Relaxed point defects in TlAgSe2 (Pna21)

Each is one defect in a periodic cell, named by the atoms that it adds and removes. Nearby atoms may have rearranged, and its site needn't be the most stable one. Unless it was free, the lattice is the bulk crystal's, which may come from another functional.

One Ag vacancy (Ag11Se24Tl12), relaxed in r2SCAN+rVV10:
47
Lattice="-7.4809 0 7.0983 0 -8.6555 7.0983 7.4809 8.6555 7.0983" pbc="T T T"
Se 0.59 1.158 2.702
Tl -0.578 -1.081 3.622
Se -0.645 3.277 6.125
Se -4.309 0.969 6.245
Se 3.097 1.015 6.201
Se 3.109 5.462 6.23
Se -0.516 -5.201 6.334
Se -0.411 -1.336 6.278
Ag -2.879 -1.122 7.077
Tl 0.517 1.03 7.066
Tl 4.316 3.222 7.105
Se 0.649 -3.201 9.499
Se -6.866 -3.28 9.698
Se 4.361 -1.068 9.685
Se -3.122 -1.049 9.729
Se 0.639 5.377 9.733
Se -3.12 -5.47 9.796
Se 0.589 1.15 9.77
Se -3.14 3.196 9.754
Se 4.412 3.19 9.807
Se 4.375 7.634 9.753
Ag -0.593 -5.229 10.55
Tl 3.064 -3.257 10.624
Tl -0.579 -1.131 10.638
Ag 3.081 1.046 10.588
Ag -0.679 3.285 10.634
Ag -4.409 -7.578 10.715
Tl -4.35 -3.248 10.695
Ag -4.408 1.063 10.657
Tl 3.171 5.412 10.664
Ag 6.865 3.317 10.833
Se -0.676 -1.14 13.344
Se 3.111 1.033 13.25
Se -0.633 3.3 13.27
Se -0.613 7.558 13.333
Se -4.651 -3.276 13.356
Se 3.155 5.457 13.354
Tl -3.188 -5.351 14.137
Ag -3.213 -1.24 14.114
Tl -6.869 -7.506 14.182
Ag 0.621 -3.279 14.187
Ag 4.394 -1.064 14.217
Tl 0.586 1.084 14.201
Tl 4.414 3.211 14.18
Ag 0.664 5.409 14.164
Se 0.604 1.179 16.902
Tl -0.61 -1.066 17.735
